Relaxed surfaces of Mg12Sb6N17O (P1)

Miller indices refer to the conventional cell with roughly a = 12.2 Å, b = 10.3 Å, c = 7.9 Å, alpha = 89.9°, beta = 76.8°, gamma = 90.5°. A slab's termination, or an adsorbate's site, needn't be the most stable one. Unless it was free, the lattice is the bulk crystal's, which may come from another functional.

A (201) slab (48 Mg, 68 N, 4 O and 24 Sb atoms), relaxed in r2SCAN with the first 72 atoms held:
144
Lattice="10.253 0 0 -0.0964 17.7017 0 0 0 23.1497" pbc="T T F"
Sb 0.069 1.885 9.864
Mg 3.508 1.946 9.921
Mg 1.884 4.909 9.863
Mg 8.639 4.875 9.915
Sb 0.052 7.755 9.931
Mg 6.926 7.845 9.947
Mg 3.426 7.853 9.913
Sb 5.122 10.719 9.948
Mg 1.739 10.773 9.852
Mg 3.39 13.739 9.892
Mg 6.871 13.745 9.91
Mg 1.757 16.647 9.927
Mg 8.519 16.664 9.91
Mg 6.97 1.948 9.961
Sb 5.24 4.813 9.972
Mg 8.432 10.855 10.015
Sb 0.004 13.668 9.953
Sb 5.135 16.617 9.959
N 0.25 3.743 10.417
O 1.735 0.958 10.5
N 8.755 0.95 10.513
N 3.584 3.914 10.494
N 1.703 6.879 10.507
N 8.664 6.858 10.542
N 3.471 9.84 10.515
N 1.656 12.768 10.475
N 3.492 15.729 10.524
N 6.778 15.738 10.53
N 5.215 0.853 10.613
N 6.892 3.939 10.564
N 5.173 6.751 10.597
N -0.014 9.709 10.581
N 6.733 9.813 10.568
N 5.128 12.663 10.61
N 8.61 12.848 10.58
N 0.02 15.615 10.598
Mg 1.761 12.686 12.536
Mg 1.813 0.936 12.647
Mg 8.613 0.925 12.628
Mg 3.381 3.879 12.589
Sb 10.187 3.973 12.558
Mg 1.742 6.786 12.6
Sb 5.119 6.913 12.647
Mg 8.437 6.87 12.646
Sb -0.012 9.842 12.625
Mg 3.366 9.768 12.596
Mg 6.831 9.803 12.625
Mg 8.492 12.726 12.622
Sb 0.012 15.746 12.64
Mg 3.398 15.662 12.61
Mg 6.871 15.667 12.613
Sb 5.218 1.005 12.659
Mg 6.889 3.947 12.682
Sb 5.117 12.804 12.65
N 1.669 16.651 13.126
N 3.549 1.883 13.175
N 6.863 1.907 13.212
N 1.638 4.794 13.163
N 3.461 7.791 13.191
N 6.714 7.869 13.217
N 1.627 10.74 13.23
N 8.598 10.738 13.198
N 3.454 13.67 13.224
N 6.756 13.69 13.248
N 0.033 13.762 13.226
N 8.61 16.616 13.199
N 0.097 1.961 13.277
N 5.065 4.976 13.285
N -0.019 7.911 13.287
N 5.099 10.88 13.301
N 5.135 16.767 13.299
O 8.108 5.189 13.522
Sb 0.107 3.895 6.921
Sb 5.13 12.746 6.926
Sb 0.006 15.688 6.946
Sb 5.233 0.94 6.972
Sb 5.2 6.842 6.962
Sb 0.026 9.775 6.958
Mg 1.877 0.859 7.47
Mg 8.581 0.863 7.583
Mg 3.486 3.833 7.622
Mg 6.981 3.831 7.611
Mg 1.828 6.794 7.584
Mg 8.537 6.762 7.599
Mg 3.411 9.738 7.601
Mg 1.764 12.716 7.611
Mg 8.499 12.726 7.643
Mg 3.386 15.647 7.618
Mg 6.878 15.636 7.611
Mg 6.872 9.741 7.678
N 1.598 10.686 7.745
N 3.599 1.825 7.827
N 6.838 1.841 7.842
N 0.134 1.926 7.848
N 1.715 4.805 7.751
N 8.756 4.781 7.802
N 3.576 7.756 7.795
N 6.815 7.766 7.821
N 3.53 13.643 7.785
N 6.741 13.626 7.799
N 1.61 16.593 7.825
N 8.649 16.574 7.797
N 5.238 4.935 7.922
N 0.027 7.909 7.866
O 8.605 10.737 7.911
N 5.15 10.836 7.896
N -0.006 13.75 7.9
N 5.136 16.728 7.91
Mg 3.436 1.965 15.33
Sb -0.062 13.784 15.288
Mg 1.682 16.726 15.305
Mg 6.843 1.967 15.413
Sb 10.235 2.005 15.366
Mg 1.631 4.921 15.353
Sb 5.065 4.932 15.36
Sb -0.018 7.905 15.377
Mg 3.384 7.89 15.363
Mg 6.802 7.886 15.393
Sb 5.089 10.839 15.374
Mg 8.524 10.812 15.373
Mg 1.675 10.87 15.368
Mg 3.347 13.739 15.363
Mg 6.808 13.744 15.42
Sb 5.093 16.704 15.369
Mg 8.536 16.698 15.377
N 1.656 1.028 15.54
Mg 8.437 4.98 15.537
N 10.147 3.929 15.577
N 3.391 3.967 15.602
N 1.636 6.917 15.628
N 3.418 15.741 15.621
N 5.133 0.923 15.709
N 8.601 1 15.656
N 5.091 6.851 15.708
N -0.008 9.822 15.732
N 3.414 9.895 15.668
N 6.756 9.884 15.663
O 1.593 12.836 15.66
N 8.591 12.797 15.684
N 0.012 15.666 15.684
N 6.766 15.753 15.676
N 6.701 3.959 15.77
N 8.572 6.984 15.78
N 5.066 12.749 15.771

A (201) slab (48 Mg, 68 N, 4 O and 24 Sb atoms), relaxed in r2SCAN with the first 72 atoms held:
144
Lattice="10.253 0 0 -0.0964 17.7017 0 0 0 23.366" pbc="T T F"
Mg 1.746 6.811 9.844
Mg 1.727 0.911 9.908
Mg 3.351 3.894 9.904
Mg 6.816 3.929 9.932
Sb 10.226 3.968 9.933
Mg 8.477 6.852 9.93
Mg 3.383 9.787 9.918
Mg 6.856 9.792 9.921
Sb -0.003 9.871 9.947
Mg 8.501 12.752 9.935
Mg 3.27 15.706 9.896
Sb 10.076 15.8 9.866
Sb 5.104 1.039 9.955
Mg 8.422 0.995 9.954
Sb 5.102 6.93 9.958
Mg 1.701 12.763 9.954
Sb 5.106 12.833 9.967
Mg 6.777 15.774 9.99
N 1.654 10.777 10.434
N 3.446 1.917 10.499
N 6.699 1.994 10.524
N 1.612 4.865 10.538
N 8.583 4.864 10.506
N 3.438 7.795 10.532
N 0.018 7.888 10.534
N 8.595 10.742 10.506
N 3.437 13.71 10.483
N 6.751 13.734 10.519
N 1.527 16.622 10.471
N 10.219 2.037 10.595
N 5.083 5.006 10.609
N 6.741 7.816 10.556
N 5.12 10.893 10.607
N -0.014 13.789 10.585
N 4.954 16.804 10.593
O 7.996 17.016 10.83
Sb 10.196 7.838 12.548
Mg 1.757 10.862 12.547
Mg 1.612 16.726 12.536
Sb 10.227 1.92 12.638
Mg 3.36 1.99 12.576
Mg 6.841 1.997 12.594
Mg 1.727 4.898 12.611
Sb 5.105 4.868 12.643
Mg 8.489 4.915 12.594
Mg 3.381 7.899 12.605
Mg 6.844 7.901 12.645
Mg 8.512 10.828 12.599
Sb -0.075 13.708 12.615
Mg 3.299 13.806 12.597
Mg 6.8 13.798 12.631
Sb 4.995 16.672 12.632
Sb 5.114 10.766 12.656
Mg 8.305 16.808 12.699
N 0.123 9.696 13.101
N 1.626 1.019 13.16
N 3.462 3.98 13.208
N 6.748 3.99 13.214
O 1.608 6.911 13.184
N 8.629 6.903 13.197
N 3.457 9.867 13.179
N 6.766 9.892 13.248
N 1.577 12.832 13.191
N 8.538 12.811 13.226
N 3.345 15.792 13.199
N 5.098 0.915 13.295
N 8.58 1.1 13.264
N -0.01 3.867 13.282
N 5.089 6.806 13.298
N 5.046 12.704 13.281
N 10.112 15.662 13.265
N 6.606 15.766 13.252
Sb -0.025 7.846 6.932
Sb 5.126 10.798 6.947
Sb -0.064 13.71 6.905
Sb 10.238 1.93 6.962
Sb 5.11 4.898 6.951
Sb 5.085 16.693 6.976
Mg 1.735 4.935 7.544
Mg 8.442 16.747 7.479
Mg 1.71 16.754 7.546
Mg 3.363 1.996 7.621
Mg 6.875 2.002 7.631
Mg 8.475 4.955 7.627
Mg 3.364 7.898 7.567
Mg 6.862 7.893 7.6
Mg 8.477 10.823 7.619
Mg 1.759 10.817 7.72
Mg 3.376 13.795 7.689
Mg 6.854 13.82 7.708
N -0.02 15.595 7.735
N 1.6 1.027 7.798
N 8.642 1.009 7.849
N 3.497 3.995 7.8
N 6.713 3.999 7.813
N 1.599 6.939 7.754
N 8.634 6.958 7.819
N 3.519 9.901 7.806
N 6.717 9.893 7.813
N 8.647 12.841 7.807
N 3.449 15.776 7.793
N 5.123 0.898 7.912
N -0.017 3.851 7.896
N 5.109 6.817 7.918
N -0.006 9.781 7.909
N 5.107 12.71 7.924
O 1.626 12.821 7.873
N 6.708 15.813 7.866
Sb 0.087 9.761 15.239
Mg 1.69 0.945 15.326
Sb -0.017 3.905 15.35
Mg 8.509 12.699 15.343
Sb 10.134 15.681 15.339
Sb 5.108 0.945 15.36
Mg 8.526 0.968 15.428
Mg 3.398 3.915 15.381
Mg 6.811 3.915 15.384
Mg 1.672 6.869 15.404
Sb 5.103 6.877 15.363
Mg 8.533 6.862 15.37
Mg 3.406 9.838 15.364
Mg 6.864 9.83 15.363
Sb 5.081 12.746 15.353
Mg 1.652 12.778 15.367
Mg 3.31 15.708 15.362
Mg 6.727 15.684 15.42
O 8.661 10.709 15.499
N 3.44 1.909 15.646
N 1.641 4.88 15.613
N 3.424 7.833 15.594
N 6.78 7.832 15.63
N 3.418 13.712 15.64
N 1.543 16.649 15.638
N 8.479 16.661 15.626
N 6.761 1.916 15.692
N -0.006 1.987 15.716
N 8.572 4.864 15.655
N 5.105 4.957 15.726
N -0.03 7.907 15.678
N 1.636 10.794 15.658
N 5.142 10.833 15.731
N 6.764 13.67 15.667
N -0.074 13.768 15.719
N 5.019 16.73 15.736

A (010) slab (24 Mg, 34 N, 2 O and 12 Sb atoms), relaxed in r2SCAN with the first 24 atoms held:
72
Lattice="7.9632 0 0 -2.8684 11.9518 0 0 0 23.3862" pbc="T T F"
N 7.318 2.318 10.938
Mg 0.672 0.724 11.042
Mg 5.468 1.39 11.047
N 3.987 2.87 10.991
N 3.641 6.292 11.033
O 0.387 6.873 10.99
N 0.109 10.206 10.96
N 4.716 10.869 10.976
Mg 1.852 5.305 11.087
Mg 1.485 8.656 11.093
Mg -1.795 9.406 11.098
Mg 5.005 4.677 11.155
Mg 2.863 2.668 12.714
Mg -0.361 3.377 12.671
Mg 3.603 10.662 12.71
Mg 0.394 11.347 12.688
N 5.123 0.292 12.778
N 1.805 0.883 12.775
N 1.507 4.294 12.833
Mg -0.737 6.651 12.764
Mg 4.019 7.359 12.752
N 5.903 8.251 12.802
N 2.562 8.853 12.828
N 6.162 4.9 12.855
O 7.394 1.689 7.439
Mg 0.732 0.368 7.641
Mg 5.527 1.402 7.673
N 4.13 2.853 7.735
N 3.713 6.251 7.718
N 0.099 10.22 7.666
N 4.769 10.615 7.664
Mg 1.866 5.47 7.821
N 0.436 6.897 7.802
Mg 1.382 8.665 7.768
Mg -1.702 9.334 7.756
Mg 4.954 4.672 7.876
Sb -0.464 3.242 9.149
N 5.133 0.099 9.288
N 1.99 0.876 9.286
Sb 2.982 2.681 9.306
N 1.504 4.091 9.327
Sb -0.724 6.695 9.323
Sb 3.737 10.621 9.294
Sb 0.4 11.235 9.305
Sb 3.989 7.254 9.36
N 5.846 8.15 9.403
N 2.707 8.853 9.366
N 6.221 5.062 9.521
Sb 0.788 0.703 14.447
Sb 5.406 1.289 14.45
N 7.27 2.124 14.452
N 4.142 2.91 14.474
Sb 5.15 4.687 14.522
Sb 1.808 5.275 14.505
N 3.67 6.111 14.512
N 0.542 6.895 14.484
Sb 1.541 8.682 14.497
Sb -1.802 9.257 14.478
N 0.057 10.097 14.468
N 4.887 10.865 14.463
Mg 2.768 2.654 16.036
Mg -0.314 3.459 16.033
Mg 3.511 10.644 16.031
Mg 0.416 11.46 16.02
N 5.137 0.262 16.078
N 1.83 0.885 16.078
N 1.534 4.233 16.119
N 6.211 4.855 16.139
Mg -0.836 6.638 16.055
Mg 4.034 7.474 16.062
N 5.892 8.217 16.097
N 2.59 8.863 16.121

A (10-1) slab (48 Mg, 68 N, 4 O and 24 Sb atoms), relaxed in r2SCAN with the first 72 atoms held:
144
Lattice="10.253 0 0 -0.1417 16.1292 0 0 0 24.3745" pbc="T T F"
O 7.951 14.353 9.884
Mg 8.402 0.092 10.101
N 5.068 3.378 10.092
N 5.09 8.753 10.105
Mg 1.727 10.693 10.145
N 4.908 14.116 10.095
Sb 5.091 0.025 10.236
N 1.597 3.307 10.232
N 8.568 3.275 10.233
Mg 1.712 5.38 10.21
Sb 5.09 5.412 10.239
Mg 8.474 5.363 10.192
N 1.624 8.579 10.22
Mg 8.482 10.744 10.18
Sb 5.084 10.802 10.242
Mg 1.567 16.058 10.182
N 8.564 8.652 10.256
N 1.481 13.993 10.276
N 3.441 0.588 11.119
N 6.702 0.64 11.146
Sb 10.211 2.698 11.127
N 3.447 5.973 11.13
N 6.733 5.979 11.121
Sb -0.033 8.088 11.124
N 3.427 11.319 11.143
N 6.735 11.389 11.119
Sb 10.03 13.383 11.095
Mg 6.732 13.507 11.121
N 10.209 0.653 11.249
Mg 3.336 2.668 11.2
Mg 6.801 2.697 11.165
N -0.025 6.046 11.244
Mg 3.353 8.058 11.208
Mg 6.826 8.061 11.203
Mg 3.224 13.413 11.189
N 0.093 11.241 11.314
Mg 6.896 0.01 13.111
N 6.684 3.279 13.103
N 10.204 3.35 13.06
Mg 3.345 5.331 13.117
Mg 6.826 5.349 13.11
N -0.012 8.665 13.11
Mg 3.351 10.737 13.109
Mg 6.813 10.777 13.107
N -0.059 14.093 13.11
Mg 3.254 16.104 13.102
N 3.431 3.254 13.18
Sb -0.041 5.392 13.188
N 3.408 8.663 13.203
N 6.711 8.687 13.182
Sb -0.087 10.679 13.169
N 3.392 13.991 13.188
N 6.706 14.027 13.164
Sb -0.12 16.123 13.2
N 8.565 6.014 14.011
N 1.673 0.565 14.079
N 8.634 0.6 14.101
Sb 5.089 2.705 14.056
Mg 8.407 2.704 14.099
N 1.611 5.91 14.091
Sb 5.072 8.084 14.065
Mg 8.447 8.056 14.143
O 1.578 11.311 14.1
N 8.598 11.324 14.107
Mg 8.456 13.438 14.144
Mg 1.656 13.457 14.132
Sb 5.061 13.47 14.063
N 5.143 0.654 14.208
Mg 1.711 2.657 14.183
N 5.083 6.044 14.196
Mg 1.716 7.97 14.183
N 5.058 11.424 14.205
Sb 10.162 5.37 7.081
N 6.56 14.077 7.168
N 3.401 3.363 7.336
N 6.74 3.353 7.308
N -0.075 8.716 7.331
N 3.387 8.669 7.328
N 6.736 8.742 7.341
N 3.274 14.087 7.311
N 10.074 14.121 7.317
N -0.003 3.468 7.417
Mg 3.296 10.658 7.41
Mg 6.79 10.721 7.439
Mg 3.208 16.072 7.422
Mg 6.681 16.071 7.377
Mg 3.304 5.339 7.461
Mg 6.854 5.333 7.453
Sb -0.09 10.603 7.518
Sb 10.081 16.016 7.495
N 8.558 0.699 8.084
Sb 5.078 2.795 8.101
Sb 5.074 8.156 8.118
Sb 4.948 13.543 8.088
Mg 8.275 13.515 8.082
N 1.624 0.639 8.192
Mg 1.687 2.72 8.207
Mg 8.494 2.778 8.156
O 1.617 6.001 8.241
N 8.608 5.982 8.198
Mg 1.679 8.019 8.189
Mg 8.435 8.019 8.194
N 1.57 11.385 8.172
N 8.531 11.446 8.208
Mg 1.573 13.453 8.186
N 5.094 0.716 8.275
N 5.073 6.099 8.283
N 5.024 11.471 8.286
O 8.548 3.318 16.024
N 5.106 3.375 16.017
N 5.076 8.76 16.036
N 5.063 14.153 16.015
Mg 1.732 0.049 16.131
Mg 8.559 0.037 16.128
Mg 1.719 5.278 16.142
Mg 8.472 5.33 16.059
N 1.562 14.071 16.122
N 8.503 14.075 16.148
Sb 5.167 0.098 16.2
N 1.59 3.243 16.168
Sb 5.077 5.433 16.183
N 1.59 8.706 16.153
N 8.547 8.684 16.156
Mg 8.449 10.745 16.182
Mg 1.676 10.753 16.235
Sb 5.069 10.83 16.193
Sb -0.056 7.869 16.803
Sb -0.091 13.322 16.825
N 0.001 0.731 16.934
Mg 3.341 2.575 16.879
Mg 6.897 2.666 16.857
Mg 6.817 7.94 16.888
Mg 3.333 7.976 16.889
Mg 3.314 13.423 16.879
Mg 6.78 13.377 16.899
N 3.49 0.584 17.012
N 6.832 0.686 16.975
N -0.046 5.984 16.971
N 3.423 6.007 16.984
N 6.767 5.95 16.961
N -0.068 11.429 17.034
N 3.405 11.43 16.959
N 6.723 11.393 16.996
Sb 0.019 2.64 17.272

A (101) slab (48 Mg, 68 N, 4 O and 24 Sb atoms), relaxed in r2SCAN with the first 71 atoms held:
144
Lattice="10.253 0 0 -0.1115 12.992 0 0 0 29.8592" pbc="T T F"
Sb -0.018 4.765 11.542
Mg 3.368 4.676 11.55
Mg 6.841 4.682 11.551
N 1.639 5.791 11.61
N 8.579 5.789 11.691
N 5.105 5.968 11.72
N 3.33 11.501 12.052
N 6.591 11.498 12.111
N 10.097 11.41 12.166
Mg 3.284 9.444 12.326
Sb 10.163 9.362 12.383
Mg 6.784 9.45 12.36
Mg 1.731 1.936 12.715
Mg 8.462 2.009 12.776
Sb 5.087 2.091 12.769
N 3.423 3.117 12.934
N 6.726 3.145 12.947
N 0.003 3.202 12.896
N 1.562 8.802 13.27
N 8.523 8.797 13.311
N 5.031 8.723 13.405
Mg 1.742 6.743 13.499
Sb 5.099 6.7 13.638
Mg 8.497 6.733 13.56
Mg 3.224 12.297 13.976
Mg 6.689 12.341 13.988
Sb 10.099 12.376 13.972
N 8.568 0.437 14.123
N 1.597 0.452 14.151
N 5.068 0.609 14.158
N 0.108 5.91 14.485
N 3.442 6.098 14.485
N 6.75 6.149 14.539
Sb 10.181 3.99 14.751
Mg 3.366 4.069 14.778
Mg 6.829 4.088 14.814
Mg 1.6 9.583 15.214
Sb 4.977 9.719 15.204
Mg 8.295 9.679 15.221
N 3.32 10.744 15.336
N 6.572 10.825 15.327
N 10.093 10.893 15.374
O 1.593 3.409 15.714
N 8.613 3.408 15.729
N 5.073 3.361 15.86
Mg 1.712 1.34 16.025
Mg 8.474 1.348 16.003
Sb 5.09 1.326 16.067
Sb 10.045 7.006 16.34
Mg 3.239 6.933 16.406
Mg 6.747 7.033 16.463
N 1.497 8.004 16.551
N 4.923 8.22 16.587
O 7.966 8.511 16.714
N 3.447 0.751 16.949
N 6.733 0.762 16.95
N 10.228 0.678 17.063
Mg 3.233 11.67 17.196
Mg 6.715 11.683 17.211
Sb 10.1 11.631 17.282
Mg 1.671 4.278 17.677
Sb 5.076 4.346 17.66
Mg 8.471 4.259 17.665
N 3.407 5.358 17.767
N 6.721 5.395 17.79
N -0.044 5.472 17.827
N 1.499 11.027 18.13
N 8.454 11.144 18.191
N 4.972 10.988 18.296
Mg 1.582 8.954 18.388
Mg 8.275 9.095 18.502
Sb -0.047 7.101 7.229
N 9.738 9.044 7.453
N 8.905 6.356 8.529
O 1.468 6.598 8.503
N 5.457 6.434 8.624
Sb 5.131 4.504 8.681
Mg 8.478 4.509 8.954
Mg 1.695 4.772 9.062
Sb -0.076 10.045 9.06
Mg 3.314 10.254 9.313
N 1.501 11.094 9.313
N 5.053 11.297 9.294
Mg 6.758 10.227 9.358
O 8.535 11.014 9.518
N 6.727 3.723 9.59
N 3.459 3.873 9.586
Sb 10.23 1.637 9.683
N -0.005 3.779 9.765
Mg 6.862 1.804 10.149
Mg 3.324 1.907 10.127
Mg 8.432 7.383 10.23
Mg 1.654 7.465 10.274
Sb 5.069 7.466 10.276
N 3.414 8.508 10.441
N 6.715 8.517 10.484
N 10.142 8.606 10.535
N 1.587 1.193 10.807
N 8.63 1.187 10.849
N 5.079 1.125 10.971
Sb 4.979 12.016 11.106
Mg 1.581 12.13 11.069
Mg 8.374 12.14 11.172
Sb 4.96 8.969 18.536
Mg 3.398 1.532 18.811
Mg 6.808 1.506 18.859
Sb 10.231 1.555 18.947
N 1.613 2.669 18.94
N 8.567 2.629 19.023
N 5.085 2.843 19.044
N 6.578 8.329 19.429
N 10.043 8.275 19.359
N 3.304 8.353 19.369
Mg 3.263 6.345 19.607
Mg 6.715 6.316 19.665
Sb 10.092 6.319 19.725
Mg 1.563 11.718 20.028
Sb 4.936 11.834 20.188
Mg 8.499 11.935 20.183
N 3.288 12.931 20.15
N 6.612 12.955 20.265
N 0.235 0.265 20.437
N 1.524 5.709 20.542
Mg 1.855 3.793 20.597
N 8.45 5.591 20.568
Mg 8.053 3.649 20.685
N 4.94 5.481 20.736
Sb 4.881 3.446 21.035
Mg 2.229 1.044 21.32
Sb 10.069 9.219 21.334
N 1.485 10.187 21.309
N 8.433 10.251 21.279
Mg 3.261 9.275 21.384
Mg 6.665 9.297 21.386
N 4.954 10.365 21.427
N 3.165 2.822 21.725
Mg 6.67 1.005 21.902
N 6.576 2.945 21.879
Mg 8.366 6.676 22.307
Mg 1.569 6.751 22.302
Sb 4.962 6.73 22.374
N 10.073 7.583 22.409
N 6.638 7.552 22.628
N 3.309 7.581 22.675
